Relaxed point defects in Cs2SmLaS4 (Pmma)

Each is one defect in a periodic cell, named by the atoms that it adds and removes. Nearby atoms may have rearranged, and its site needn't be the most stable one. Unless it was free, the lattice is the bulk crystal's, which may come from another functional.

One S vacancy (Cs16La8S31Sm8, charge +2), loosely relaxed in r2SCAN:
63
Lattice="0 8.5021 -7.3686 0 -8.5021 -7.3686 -16.1497 0 0" pbc="T T T"
S -1.408 0.064 -12.409
Cs -11.998 -0.044 -12.262
S -6.56 0.008 -12.345
La -16.105 -2.076 -11.118
La -8.057 -2.128 -11.044
La -8.06 2.128 -11.045
La -0.156 2.122 -10.828
S -9.6 -4.254 -9.775
Cs -4.084 -4.269 -9.823
S -9.587 0.002 -9.781
Cs -4.124 0.021 -9.843
S -14.643 0.062 -9.803
S -14.649 4.19 -9.806
Cs -4.126 4.233 -9.843
S -9.587 4.253 -9.78
S -14.637 -4.217 -9.728
Cs -12.043 -6.376 -8.618
Cs -12.073 -2.099 -8.592
S -1.556 -2.005 -8.618
Cs -12.073 2.127 -8.574
S -1.557 6.258 -8.619
Cs -12.074 6.354 -8.593
S -6.576 -6.375 -8.537
S -1.375 -6.376 -8.453
S -6.561 -2.125 -8.541
S -6.574 2.126 -8.536
S -1.551 2.127 -8.472
S -6.562 6.381 -8.541
Sm -0.184 -3.991 -7.542
Sm -0.184 8.244 -7.542
Sm -8.069 -4.243 -7.377
Sm -8.074 0.001 -7.366
Sm -8.073 4.253 -7.366
Sm -16.111 0.044 -7.316
Sm -16.111 4.209 -7.316
S -14.658 -2.166 -6.252
S -14.657 6.418 -6.252
S -9.607 -6.374 -6.185
Cs -4.053 -6.376 -6.168
S -9.574 -2.127 -6.178
S -14.63 2.127 -6.158
S -9.566 2.127 -6.18
S -9.573 6.381 -6.178
Cs -4.078 -2.119 -6.128
Cs -4.07 2.127 -6.107
Cs -4.076 6.372 -6.127
S -6.561 -4.256 -4.977
S -1.403 -4.312 -5.036
S -6.554 0 -4.962
S -6.555 4.254 -4.961
Cs -11.997 -4.202 -4.892
Cs -12.068 -0.003 -4.924
S -1.468 -0.012 -4.947
Cs -12.067 4.257 -4.924
S -1.463 4.264 -4.945
La -16.103 -2.165 -3.748
La -8.057 -2.12 -3.676
La -8.062 2.126 -3.681
La -16.124 2.122 -3.64
Cs -4.084 0.021 -2.455
S -14.633 -0.031 -2.355
S -9.601 0.005 -2.407
Sm -8.069 -0.004 -0.009

One S vacancy (Cs16La8S31Sm8, charge -2), loosely relaxed in r2SCAN:
63
Lattice="0 8.5021 -7.3686 0 -8.5021 -7.3686 -16.1497 0 0" pbc="T T T"
Sm -0.012 0 -14.726
Cs -12.073 -0.001 -12.362
S -6.539 -0.002 -12.326
S -1.509 -0.002 -12.338
La -16.146 -2.108 -11.029
La -8.059 -2.122 -11.045
La -16.145 2.105 -11.028
La -8.059 2.117 -11.045
Cs -4.035 -4.252 -9.805
S -14.617 -4.245 -9.761
S -9.617 -4.249 -9.787
S -9.636 -0.002 -9.787
Cs -4.011 -0.001 -9.803
S -14.616 4.243 -9.761
S -9.617 4.244 -9.787
Cs -4.035 4.249 -9.804
Cs -12.107 -6.374 -8.574
S -6.573 -6.377 -8.554
S -1.507 -6.381 -8.567
Cs -12.109 -2.124 -8.578
Cs -12.109 2.121 -8.578
Cs -12.107 6.371 -8.574
S -6.571 6.374 -8.555
S -1.505 6.379 -8.567
S -1.503 -2.153 -8.536
S -6.562 -2.126 -8.546
S -6.563 2.123 -8.545
S -1.506 2.149 -8.537
Sm -8.066 -4.25 -7.369
Sm -8.068 -0.003 -7.375
Sm -0.024 0 -7.356
Sm -8.066 4.248 -7.369
Sm -0.022 -4.258 -7.346
Sm -0.022 4.252 -7.347
S -14.649 -6.388 -6.189
S -9.559 -6.373 -6.193
Cs -4.032 -6.368 -6.162
S -14.65 -2.126 -6.212
S -9.574 -2.124 -6.199
Cs -4.037 -2.122 -6.154
S -14.649 2.123 -6.209
S -9.574 2.12 -6.2
Cs -4.037 2.119 -6.154
S -14.651 6.385 -6.191
S -9.56 6.369 -6.191
Cs -4.032 6.364 -6.162
S -6.545 -4.25 -4.955
S -6.542 -0.002 -4.958
S -6.545 4.246 -4.955
Cs -12.114 -4.261 -4.933
S -1.537 -4.274 -4.934
Cs -12.116 -0.002 -4.95
S -1.545 -0.002 -4.947
Cs -12.115 4.258 -4.933
S -1.537 4.272 -4.934
La -8.072 -2.125 -3.687
La -0.005 -2.14 -3.695
La -8.072 2.121 -3.687
La -0.009 2.137 -3.695
S -14.623 -0.001 -2.421
S -9.622 -0.002 -2.411
Cs -4.045 -0.002 -2.418
Sm -8.062 -0.003 -0.003

One S vacancy (Cs16La8S31Sm8, charge +1, atomic moments summing to 0.2 μB), relaxed in r2SCAN:
63
Lattice="0 8.5021 -7.3686 0 -8.5021 -7.3686 -16.1497 0 0" pbc="T T T"
S -1.457 0.025 -12.363
Cs -12.057 -0.015 -12.283
S -6.559 0.001 -12.335
La -16.127 -2.116 -11.086
La -8.069 2.127 -11.051
La -8.071 -2.127 -11.05
La -0.057 2.128 -10.968
S -9.598 -4.252 -9.77
Cs -4.065 -4.262 -9.819
S -14.641 0.025 -9.797
S -9.589 0.002 -9.776
Cs -4.079 0.002 -9.827
S -14.639 4.228 -9.795
S -9.587 4.253 -9.777
Cs -4.079 4.251 -9.827
S -14.633 -4.24 -9.748
Cs -12.083 -6.375 -8.567
Cs -12.088 -2.109 -8.589
S -1.518 -2.091 -8.579
Cs -12.086 2.127 -8.575
S -1.518 6.344 -8.579
Cs -12.088 6.362 -8.588
S -6.579 -6.375 -8.546
S -1.424 -6.376 -8.5
S -6.574 -2.127 -8.546
S -6.572 2.127 -8.548
S -1.5 2.127 -8.549
S -6.574 6.381 -8.545
Sm -0.091 -4.108 -7.454
Sm -0.091 8.361 -7.453
Sm -8.075 -8.5 -7.368
Sm -8.075 -4.25 -7.369
Sm -16.129 0.017 -7.353
Sm -8.073 0.004 -7.367
Sm -16.128 4.236 -7.352
Sm -8.073 4.25 -7.367
S -9.59 -6.375 -6.182
Cs -4.047 -6.375 -6.162
S -14.647 -2.138 -6.214
S -9.574 -2.124 -6.184
S -14.65 2.126 -6.187
S -9.571 2.126 -6.185
S -14.646 6.391 -6.214
S -9.574 6.378 -6.185
Cs -4.061 -2.118 -6.143
Cs -4.053 2.127 -6.148
Cs -4.061 6.371 -6.142
S -1.459 -4.273 -4.995
S -6.561 -4.249 -4.965
S -6.557 0.003 -4.961
S -1.489 0.001 -4.964
S -6.559 4.251 -4.96
S -1.49 4.252 -4.967
Cs -12.058 -4.233 -4.915
Cs -12.083 0.005 -4.924
Cs -12.083 4.248 -4.923
La -16.126 -2.136 -3.717
La -8.071 -2.119 -3.681
La -16.137 2.128 -3.67
La -8.077 2.127 -3.682
Cs -4.065 0.014 -2.451
S -14.635 -0.008 -2.381
S -9.6 0.005 -2.401

One Cs vacancy (Cs15La8S32Sm8, charge -1), loosely relaxed in r2SCAN:
63
Lattice="0 8.5021 -7.3686 0 -8.5021 -7.3686 -16.1497 0 0" pbc="T T T"
S -6.548 0.001 -12.34
S -1.535 0 -12.341
La -16.133 -2.113 -11.065
La -8.087 -2.122 -11.06
La -16.133 2.112 -11.065
La -8.087 2.122 -11.059
S -14.639 -4.257 -9.773
S -9.597 -4.252 -9.77
Cs -4.04 -4.248 -9.826
S -9.528 0 -9.759
Cs -4.039 0.001 -9.83
S -14.643 4.259 -9.773
S -9.594 4.255 -9.77
Cs -4.041 4.25 -9.826
S -14.698 0 -9.745
Cs -12.111 -2.058 -8.685
Cs -12.111 2.061 -8.686
S -6.552 -6.377 -8.572
S -1.519 -6.372 -8.57
S -6.55 -2.127 -8.552
S -1.52 -2.125 -8.557
S -6.548 2.131 -8.553
S -1.52 2.128 -8.556
S -6.554 6.378 -8.57
S -1.516 6.374 -8.573
Cs -12.11 -6.43 -8.463
Cs -12.11 6.431 -8.464
Sm 0 -8.5 -7.367
Sm -8.063 -4.259 -7.376
Sm -0.012 -4.254 -7.368
Sm -8.062 0.003 -7.386
Sm -0.012 0.001 -7.369
Sm -8.063 4.258 -7.373
Sm -0.012 4.257 -7.364
S -14.716 -6.363 -6.207
S -9.505 -6.363 -6.202
Cs -4.038 -6.369 -6.166
S -14.645 -2.133 -6.202
S -9.567 -2.129 -6.201
S -14.647 2.134 -6.2
S -9.569 2.131 -6.198
S -14.714 6.367 -6.207
S -9.504 6.366 -6.205
Cs -4.037 6.37 -6.163
Cs -4.037 -2.116 -6.149
Cs -4.037 2.12 -6.148
S -6.545 -4.24 -4.964
S -1.528 -4.241 -4.953
S -6.561 0.003 -4.955
S -1.534 0.001 -4.957
S -6.543 4.242 -4.964
S -1.531 4.244 -4.954
Cs -12.112 -4.379 -4.938
Cs -12.114 0.001 -4.93
Cs -12.11 4.381 -4.938
La -16.139 -2.115 -3.695
La -8.086 -2.131 -3.686
La -16.146 2.12 -3.692
La -8.086 2.137 -3.685
S -14.63 0.002 -2.404
S -9.59 0.002 -2.413
Cs -4.036 0.001 -2.45
Sm -8.077 0.002 -0.002

One La vacancy (Cs16La7S32Sm8, charge -3), relaxed in r2SCAN:
63
Lattice="0 8.5021 -7.3686 0 -8.5021 -7.3686 -16.1497 0 0" pbc="T T T"
Sm -0.006 0.036 -14.688
S -1.647 -0.201 -12.502
S -6.555 0 -12.338
Cs -12.33 0.095 -12.229
La -8.077 -2.111 -11.054
La -0.001 -2.006 -11.055
La -8.076 2.12 -11.054
Cs -3.822 0.097 -9.883
Cs -3.821 4.15 -9.881
S -9.569 -4.253 -9.784
S -14.647 -4.246 -9.826
Cs -3.94 -4.201 -9.8
S -9.598 0.001 -9.771
S -9.592 4.247 -9.774
S -14.504 -0.201 -9.608
S -14.504 4.447 -9.608
Cs -12.183 -6.379 -8.7
S -6.56 -6.379 -8.554
S -1.552 -6.378 -8.582
S -6.583 -2.112 -8.561
S -1.518 -2.079 -8.576
Cs -12.268 2.124 -8.63
S -1.517 6.325 -8.575
S -6.582 6.359 -8.56
Cs -12.173 -2.254 -8.525
S -6.583 2.124 -8.54
Cs -12.172 6.499 -8.525
S -1.574 2.123 -8.304
Sm -8.065 -4.254 -7.369
Sm -16.146 0.036 -7.422
Sm -8.087 -0.001 -7.373
Sm -16.145 4.21 -7.423
Sm -8.087 4.248 -7.373
Sm -0.007 -4.291 -7.318
S -14.578 -6.378 -6.439
S -9.569 -6.379 -6.2
S -14.634 -2.176 -6.168
S -9.568 -2.143 -6.18
Cs -3.979 -2.002 -6.217
S -14.6 2.123 -6.161
S -9.591 2.124 -6.187
Cs -3.98 6.249 -6.216
S -14.634 6.423 -6.167
S -9.569 6.39 -6.18
Cs -3.884 -6.381 -6.111
Cs -3.969 2.125 -6.043
S -1.649 -4.056 -5.133
S -6.56 -4.255 -4.967
S -6.58 -0.001 -4.958
S -6.585 4.249 -4.957
Cs -12.331 -4.352 -4.859
Cs -12.211 -0.054 -4.943
S -1.506 -0.009 -4.914
Cs -12.214 4.302 -4.943
S -1.505 4.256 -4.915
La -0.001 -2.25 -3.687
La -8.074 -2.138 -3.686
La -8.076 2.121 -3.685
La -0.002 2.123 -3.687
S -14.647 -0.01 -2.46
Cs -3.941 -0.054 -2.43
S -9.571 -0.002 -2.415
Sm -8.065 -0.001 0

One La vacancy (Cs16La7S32Sm8, charge -2, atomic moments summing to 0.6 μB), loosely relaxed in r2SCAN:
63
Lattice="0 8.5021 -7.3686 0 -8.5021 -7.3686 -16.1497 0 0" pbc="T T T"
Sm -8.062 0.001 -14.73
Sm -0.009 0.021 -14.711
S -1.63 -0.163 -12.486
S -6.554 0.001 -12.332
Cs -12.264 0.079 -12.233
La -8.077 -2.119 -11.065
La 0 -2.023 -11.054
La -8.078 2.125 -11.064
Cs -3.887 0.079 -9.88
Cs -3.888 4.168 -9.879
S -9.563 -4.254 -9.777
S -14.641 -4.241 -9.815
Cs -3.985 -4.213 -9.797
S -9.583 0.001 -9.769
S -9.585 4.246 -9.768
S -14.52 -0.164 -9.626
S -14.52 4.409 -9.627
Cs -12.139 -6.379 -8.675
S -6.568 -6.379 -8.556
S -1.54 -6.379 -8.577
S -6.594 -2.108 -8.563
S -1.516 -2.089 -8.569
Cs -12.214 2.123 -8.617
S -1.517 6.335 -8.569
S -6.592 6.356 -8.563
Cs -12.133 -2.233 -8.53
S -6.591 2.124 -8.547
Cs -12.132 6.48 -8.532
S -1.557 2.124 -8.342
Sm -8.062 -4.257 -7.361
Sm -16.14 0.023 -7.402
Sm -8.088 0.003 -7.361
Sm -16.141 4.223 -7.4
Sm -8.088 4.246 -7.361
Sm -0.011 -4.277 -7.342
S -14.598 -6.379 -6.398
S -9.575 -6.379 -6.201
S -14.638 -2.166 -6.171
S -9.571 -2.146 -6.185
Cs -4.023 -2.023 -6.21
S -14.612 2.123 -6.163
S -9.595 2.124 -6.192
Cs -4.023 6.271 -6.21
S -14.636 6.411 -6.172
S -9.572 6.394 -6.186
Cs -3.94 -6.379 -6.124
Cs -4.013 2.124 -6.066
S -1.633 -4.093 -5.117
S -6.554 -4.255 -4.965
S -6.576 -0.001 -4.955
S -6.575 4.248 -4.957
Cs -12.264 -4.334 -4.865
Cs -12.169 -0.042 -4.947
S -1.507 -0.013 -4.926
Cs -12.168 4.289 -4.947
S -1.508 4.26 -4.926
La -0.003 -2.236 -3.687
La -8.077 -2.138 -3.694
La -8.076 2.124 -3.694
La 0 2.123 -3.685
S -14.644 -0.015 -2.448
S -9.563 -0.001 -2.409
Cs -3.985 -0.042 -2.429

One Sm vacancy (Cs16La8S32Sm7, charge -3), relaxed in r2SCAN:
63
Lattice="0 8.5021 -7.3686 0 -8.5021 -7.3686 -16.1497 0 0" pbc="T T T"
Cs -12.294 -0.001 -12.371
S -6.586 0 -12.318
S -1.694 0 -11.979
La -8.097 -2.127 -11.056
La -0.011 -2.103 -11.122
La -8.097 2.127 -11.055
La -0.008 2.101 -11.123
Cs -3.988 -4.092 -9.9
Cs -3.988 4.091 -9.899
S -14.606 -4.259 -9.76
S -9.577 -4.274 -9.766
S -14.59 -0.001 -9.782
S -9.605 -0.001 -9.776
S -14.605 4.258 -9.76
S -9.578 4.272 -9.766
Cs -4.007 0 -9.647
S -1.645 -6.088 -8.724
S -1.645 6.087 -8.723
S -6.576 -6.38 -8.553
Cs -12.178 -2.166 -8.603
Cs -12.179 2.165 -8.603
S -6.574 6.379 -8.554
Cs -12.266 -6.446 -8.531
S -6.607 -2.127 -8.547
S -1.493 -2.099 -8.526
S -6.606 2.127 -8.547
S -1.492 2.097 -8.526
Cs -12.265 6.444 -8.531
Sm -16.148 -4.297 -7.373
Sm -8.073 -4.264 -7.371
Sm -16.148 -0.001 -7.374
Sm -8.073 0 -7.372
Sm -16.147 4.296 -7.374
Sm -8.073 4.264 -7.371
S -9.57 -6.38 -6.19
Cs -3.88 -6.446 -6.214
S -14.654 -2.099 -6.218
S -9.539 -2.127 -6.195
S -14.655 2.097 -6.219
S -9.539 2.126 -6.195
S -9.571 6.378 -6.189
Cs -3.88 6.445 -6.214
Cs -3.968 -2.166 -6.142
Cs -3.968 2.165 -6.141
S -14.502 -6.088 -6.022
S -14.503 6.087 -6.021
Cs -12.139 -0.001 -5.097
S -6.569 -4.274 -4.977
S -1.54 -4.26 -4.986
S -6.542 -0.001 -4.966
S -1.556 0 -4.964
S -6.569 4.273 -4.976
S -1.54 4.258 -4.987
Cs -12.158 -4.092 -4.845
Cs -12.157 4.091 -4.845
La -8.049 -2.129 -3.685
La -8.049 2.128 -3.686
La -16.138 -2.103 -3.622
La -16.137 2.101 -3.621
S -14.453 -0.001 -2.767
S -9.558 0 -2.424
Cs -3.851 -0.001 -2.373
Sm -8.073 -0.002 -0.002

One Sm vacancy (Cs16La8S32Sm7, charge -2, atomic moments summing to 0.6 μB), loosely relaxed in r2SCAN:
63
Lattice="0 8.5021 -7.3686 0 -8.5021 -7.3686 -16.1497 0 0" pbc="T T T"
Sm -8.072 -0.001 -14.733
Cs -12.244 -0.001 -12.352
S -6.572 -0.001 -12.319
S -1.703 -0.001 -11.994
La -8.098 -2.119 -11.063
La -0.048 -2.093 -11.099
La -8.098 2.118 -11.063
La -0.049 2.093 -11.1
Cs -4.029 -4.117 -9.884
Cs -4.029 4.117 -9.884
S -9.57 -4.274 -9.769
S -14.611 -4.233 -9.771
S -14.614 0.001 -9.789
S -9.605 -0.001 -9.771
S -14.612 4.232 -9.771
S -9.57 4.272 -9.769
Cs -4.046 0 -9.66
S -1.618 -6.106 -8.687
S -1.618 6.106 -8.687
Cs -12.219 -6.433 -8.555
S -6.577 -6.378 -8.556
Cs -12.153 -2.152 -8.606
S -6.61 -2.129 -8.552
S -6.609 2.128 -8.552
Cs -12.153 2.151 -8.607
Cs -12.219 6.432 -8.556
S -6.576 6.377 -8.556
S -1.507 -2.101 -8.523
S -1.506 2.099 -8.523
Sm -16.147 -4.25 -7.373
Sm -8.072 -4.261 -7.365
Sm -8.072 0 -7.366
Sm 0.001 -0.001 -7.374
Sm -16.147 4.25 -7.374
Sm -8.072 4.26 -7.366
S -9.579 -6.378 -6.194
Cs -3.93 -6.433 -6.189
S -14.642 -2.099 -6.22
S -9.544 -2.129 -6.197
S -14.642 2.098 -6.221
S -9.545 2.128 -6.198
S -9.58 6.376 -6.194
Cs -3.931 6.432 -6.189
S -14.53 -6.107 -6.055
Cs -3.994 -2.151 -6.138
Cs -3.994 2.151 -6.138
S -14.53 6.106 -6.055
Cs -12.1 -0.001 -5.085
S -6.566 -4.275 -4.969
S -1.532 -4.234 -4.975
S -6.533 -0.001 -4.967
S -1.529 -0.001 -4.956
S -1.532 4.234 -4.976
S -6.566 4.274 -4.969
Cs -12.115 -4.118 -4.861
Cs -12.115 4.117 -4.861
La -8.049 -2.121 -3.693
La -8.05 2.119 -3.694
La -16.098 -2.095 -3.641
La -16.098 2.094 -3.641
S -14.443 -0.001 -2.751
S -9.563 -0.001 -2.417
Cs -3.901 -0.001 -2.394

One interstitial S atom (Cs16La8S33Sm8, charge -2), relaxed in r2SCAN:
65
Lattice="0 8.5021 -7.3686 0 -8.5021 -7.3686 -16.1497 0 0" pbc="T T T"
S -6.616 0.039 -12.377
S -1.534 0.018 -12.348
Cs -12.186 -0.677 -12.081
S -11.336 2.116 -11.552
La -8.635 2.123 -11.193
La -8.025 -2.117 -11.103
La -0.063 -2.129 -11.062
La -16.076 2.12 -11.073
S -9.584 -4.25 -9.865
Cs -4.033 -4.24 -9.885
Cs -4.113 0.073 -9.909
Cs -4.114 4.179 -9.908
S -14.651 -4.25 -9.803
S -9.561 -0.227 -9.667
S -14.704 -0.055 -9.739
S -14.71 4.304 -9.745
S -9.562 4.476 -9.67
S -6.405 -6.375 -8.704
S -6.637 2.125 -8.664
S -1.563 -6.375 -8.591
S -6.441 -2.098 -8.629
S -1.58 -2.128 -8.58
S -1.552 2.128 -8.615
S -6.444 6.348 -8.629
S -1.579 6.376 -8.581
Cs -12.089 -2.203 -8.496
Cs -12.115 2.124 -8.507
Cs -12.09 6.451 -8.502
Cs -12.087 -6.382 -8.302
Sm -7.959 -4.237 -7.467
Sm -0.054 -4.262 -7.392
Sm -8.004 0.004 -7.438
Sm -0.09 0.012 -7.406
Sm -8.007 4.245 -7.439
Sm -0.088 4.24 -7.404
S -9.291 -6.374 -6.631
S -9.479 6.362 -6.252
S -14.781 -6.375 -6.248
Cs -4.102 -6.377 -6.157
Cs -4.065 -2.156 -6.161
S -14.789 -2.078 -6.242
S -9.479 -2.113 -6.25
S -14.749 2.125 -6.2
S -9.505 2.124 -6.218
Cs -4.082 2.125 -6.24
S -14.787 6.329 -6.241
Cs -4.065 6.408 -6.161
S -6.614 -4.29 -5.008
S -1.529 -4.266 -4.974
S -6.493 0.01 -4.998
S -1.572 0.016 -4.98
Cs -12.086 0.121 -4.972
Cs -12.085 4.12 -4.972
S -6.495 4.241 -5
S -1.567 4.234 -4.976
Cs -12.186 -3.594 -4.728
La -8.024 -2.135 -3.735
La -0.06 -2.111 -3.693
La -8.037 2.125 -3.72
La -0.03 2.12 -3.69
S -9.584 -0.002 -2.498
Cs -4.033 -0.01 -2.514
S -14.644 0.001 -2.43
Sm -7.961 -0.012 -0.099
Sm -0.054 0.011 -0.024

One interstitial S atom (Cs16La8S33Sm8, charge -1, atomic moments summing to 0.6 μB), loosely relaxed in r2SCAN:
65
Lattice="0 8.5021 -7.3686 0 -8.5021 -7.3686 -16.1497 0 0" pbc="T T T"
S -6.597 0.017 -12.363
S -1.556 -0.001 -12.358
Cs -12.251 -0.654 -12.06
S -10.982 2.12 -12.023
La -8.045 -2.127 -11.076
La -0.071 -2.137 -11.071
La -8.344 2.125 -11.131
La -0.008 2.12 -11.088
Cs -4.046 -4.255 -9.859
Cs -4.095 0.047 -9.881
Cs -4.097 4.203 -9.88
S -14.651 -4.245 -9.803
S -9.596 -4.239 -9.822
S -14.718 -0.03 -9.762
S -14.723 4.278 -9.768
S -9.557 -0.148 -9.68
S -9.56 4.398 -9.682
Cs -12.085 2.125 -8.747
S -6.493 -6.376 -8.638
S -1.537 -6.377 -8.601
S -6.485 -2.093 -8.597
S -1.566 -2.132 -8.582
S -6.622 2.124 -8.618
S -1.567 2.126 -8.6
S -6.486 6.344 -8.596
S -1.566 6.38 -8.583
Cs -12.104 -2.181 -8.501
Cs -12.104 6.431 -8.504
Cs -12.1 -6.38 -8.359
Sm -0.045 -4.265 -7.388
Sm -7.978 -4.19 -7.448
Sm -8.034 0.01 -7.399
Sm -0.081 0.018 -7.402
Sm -8.035 4.239 -7.401
Sm -0.081 4.233 -7.403
S -9.327 -6.375 -6.544
S -14.744 -6.376 -6.213
Cs -4.084 -6.378 -6.165
S -14.777 -2.075 -6.247
S -9.508 -2.118 -6.218
Cs -4.062 -2.127 -6.157
S -14.694 2.126 -6.246
S -9.553 2.125 -6.224
Cs -4.084 2.125 -6.207
S -14.776 6.324 -6.247
S -9.507 6.368 -6.22
Cs -4.061 6.379 -6.157
S -6.596 -4.269 -4.995
S -1.551 -4.25 -4.985
S -6.532 0.016 -4.969
S -1.572 0.023 -4.981
Cs -12.108 0.112 -4.974
Cs -12.106 4.135 -4.975
S -6.533 4.234 -4.971
S -1.566 4.226 -4.977
Cs -12.251 -3.606 -4.697
La -8.044 -2.126 -3.708
La -0.069 -2.104 -3.702
La -8.076 2.125 -3.697
La -0.01 2.119 -3.716
S -9.595 -0.014 -2.454
Cs -4.046 0.003 -2.491
S -14.645 -0.005 -2.429
Sm -7.979 -0.061 -0.08
Sm -0.044 0.012 -0.02

One interstitial Cs atom (Cs17La8S32Sm8, charge +1), loosely relaxed in r2SCAN:
65
Lattice="0 8.5021 -7.3686 0 -8.5021 -7.3686 -16.1497 0 0" pbc="T T T"
S -6.621 0.079 -12.352
S -1.465 0.08 -12.356
Cs -12.113 0.077 -12.296
Cs -4.038 -1.756 -11.467
La -16.101 -2.056 -11.058
La -8.128 -2.069 -11.055
La -16.113 2.178 -11.064
La -8.113 2.189 -11.063
Cs -4.04 4.023 -10.297
S -14.634 -4.209 -9.81
S -9.601 -4.211 -9.805
S -14.626 0.066 -9.767
S -9.594 0.067 -9.774
S -14.604 4.301 -9.791
S -9.627 4.304 -9.788
Cs -4.039 -4.524 -9.454
Cs -4.037 0.34 -8.882
S -6.625 -6.384 -8.558
S -1.452 -6.383 -8.558
Cs -12.113 -6.325 -8.608
Cs -12.111 -2.075 -8.617
S -6.534 -2.078 -8.593
S -1.538 -2.081 -8.588
Cs -12.112 2.179 -8.591
Cs -12.113 6.447 -8.609
S -6.671 6.44 -8.633
S -1.407 6.439 -8.632
S -6.598 2.291 -8.513
S -1.478 2.293 -8.514
Sm -16.097 -8.464 -7.389
Sm -8.13 -8.463 -7.392
Sm -16.122 -4.215 -7.406
Sm -8.104 -4.211 -7.41
Sm -16.135 0.064 -7.385
Sm -8.09 0.06 -7.387
Sm -16.079 4.332 -7.38
Sm -8.148 4.33 -7.379
Cs -4.037 5.348 -7.13
S -14.654 -2.064 -6.256
S -9.575 -2.063 -6.256
Cs -4.038 -6.511 -6.197
S -14.637 -6.315 -6.208
S -9.586 -6.314 -6.209
S -14.653 2.179 -6.203
S -9.572 2.174 -6.204
S -14.611 6.437 -6.184
S -9.612 6.439 -6.184
Cs -4.04 -2.174 -6.102
Cs -4.039 2.099 -5.742
Cs -12.112 -4.182 -4.959
S -6.601 -4.227 -5.041
S -1.471 -4.223 -5.033
Cs -12.114 0.049 -4.957
S -6.568 0.018 -4.988
S -1.515 0.015 -4.993
Cs -12.11 4.289 -4.936
S -6.544 4.334 -4.946
S -1.527 4.331 -4.94
La -16.091 -2.079 -3.728
La -8.134 -2.09 -3.733
La -16.134 2.157 -3.703
La -8.093 2.17 -3.703
Cs -4.037 -0.06 -2.414
S -14.61 0.058 -2.443
S -9.609 0.058 -2.45

One interstitial La atom (Cs16La9S32Sm8, charge +3), loosely relaxed in r2SCAN:
65
Lattice="0 8.5021 -7.3686 0 -8.5021 -7.3686 -16.1497 0 0" pbc="T T T"
Sm -8.335 -0.002 -14.71
La -4.68 -0.001 -14.718
Sm -0.138 -0.001 -14.723
S -6.334 0 -12.511
S -1.83 -0.001 -12.43
Cs -12.221 -0.003 -12.32
La -0.042 -2.138 -11.064
La -0.047 2.141 -11.062
La -8.053 -2.174 -11.033
La -8.054 2.172 -11.03
S -14.673 0.002 -9.873
S -9.525 -0.002 -9.853
S -14.695 -4.241 -9.767
Cs -4.021 0.001 -9.8
S -14.693 4.239 -9.767
S -9.504 -4.279 -9.749
Cs -4.015 -4.296 -9.728
S -9.506 4.276 -9.749
Cs -4.013 4.294 -9.728
Cs -12.192 -6.32 -8.558
Cs -12.137 -2.116 -8.621
S -6.576 -2.14 -8.565
S -1.503 -2.127 -8.577
Cs -12.134 2.115 -8.62
S -6.575 2.138 -8.565
S -1.502 2.126 -8.575
Cs -12.191 6.318 -8.557
S -1.753 -6.468 -8.511
S -1.756 6.468 -8.509
S -6.356 -6.586 -8.436
S -6.354 6.583 -8.436
Sm -0.008 -4.22 -7.364
Sm -16.09 -0.001 -7.427
Sm -8.086 0 -7.409
Sm -0.008 4.22 -7.366
Sm -8.077 -4.185 -7.325
Sm -8.077 4.182 -7.327
Cs -3.999 -2.049 -6.282
Cs -4 2.049 -6.285
S -14.768 -6.391 -6.198
S -9.55 -6.347 -6.17
S -14.645 -2.144 -6.202
S -9.557 -2.131 -6.183
S -14.646 2.144 -6.204
S -9.559 2.13 -6.183
S -9.551 6.343 -6.17
S -14.767 6.389 -6.2
Cs -3.87 -5.776 -5.798
Cs -3.871 5.772 -5.799
S -1.391 0 -5.071
S -6.593 -0.002 -5.017
Cs -12.17 -4.26 -4.906
S -6.586 -4.179 -4.931
S -1.448 -4.126 -4.916
Cs -12.157 -0.001 -4.935
S -1.446 4.125 -4.916
S -6.586 4.177 -4.932
Cs -12.17 4.26 -4.908
La -16.109 -2.097 -3.673
La -8.078 -2.095 -3.706
La -16.107 2.095 -3.673
La -8.077 2.092 -3.71
Cs -3.821 -0.001 -3.147
S -9.615 -0.001 -2.392
S -14.671 -0.002 -2.33

One interstitial La atom (Cs16La9S32Sm8, charge +2, atomic moments summing to 0.6 μB), loosely relaxed in r2SCAN:
65
Lattice="0 8.5021 -7.3686 0 -8.5021 -7.3686 -16.1497 0 0" pbc="T T T"
Sm -8.558 -0.001 -14.708
Sm -0.049 -0.001 -14.727
S -6.546 -0.001 -12.351
Cs -12.178 -0.001 -12.288
S -1.614 0 -12.342
La -16.136 -2.131 -11.053
La -16.135 2.129 -11.053
La -8.102 -2.176 -11.02
La -8.103 2.174 -11.018
S -9.554 -4.281 -9.754
Cs -4.008 -4.264 -9.786
S -14.623 -4.236 -9.768
S -14.621 -0.001 -9.821
S -9.545 -0.002 -9.792
Cs -4.013 0 -9.797
S -14.623 4.234 -9.768
S -9.554 4.28 -9.754
Cs -4.008 4.263 -9.786
S -1.559 -6.388 -8.554
Cs -12.164 -6.344 -8.569
Cs -12.105 -2.116 -8.607
S -6.58 -2.143 -8.556
S -1.49 -2.128 -8.568
Cs -12.104 2.115 -8.607
S -6.578 2.142 -8.556
S -1.49 2.127 -8.567
Cs -12.165 6.342 -8.569
S -1.56 6.387 -8.554
S -6.572 -6.398 -8.525
S -6.573 6.394 -8.525
Sm -16.121 -4.229 -7.382
Sm -16.1 -0.001 -7.417
Sm -8.054 0 -7.391
Sm -16.121 4.229 -7.383
Sm -8.105 -4.193 -7.331
Sm -8.105 4.19 -7.33
S -14.69 -6.382 -6.195
S -14.622 -2.128 -6.214
S -9.565 -2.111 -6.197
Cs -4.009 -2.081 -6.219
S -14.623 2.127 -6.215
S -9.566 2.109 -6.196
Cs -4.01 2.08 -6.219
S -14.689 6.38 -6.194
S -9.643 -6.296 -6.136
S -9.643 6.294 -6.137
Cs -3.779 -5.951 -5.918
Cs -3.779 5.95 -5.918
S -6.572 -4.225 -4.952
Cs -12.134 -0.001 -4.958
S -6.553 -0.001 -4.963
S -1.393 -0.001 -5.042
S -6.572 4.223 -4.952
Cs -12.149 -4.226 -4.906
S -1.43 -4.155 -4.928
Cs -12.149 4.225 -4.907
S -1.429 4.154 -4.929
La -16.062 -2.113 -3.677
La -8.1 -2.105 -3.73
La -16.063 2.111 -3.677
La -8.1 2.103 -3.729
Cs -3.719 -0.001 -2.941
S -9.67 -0.001 -2.47
S -14.616 -0.001 -2.357
La -5.316 -0.002 -0.016
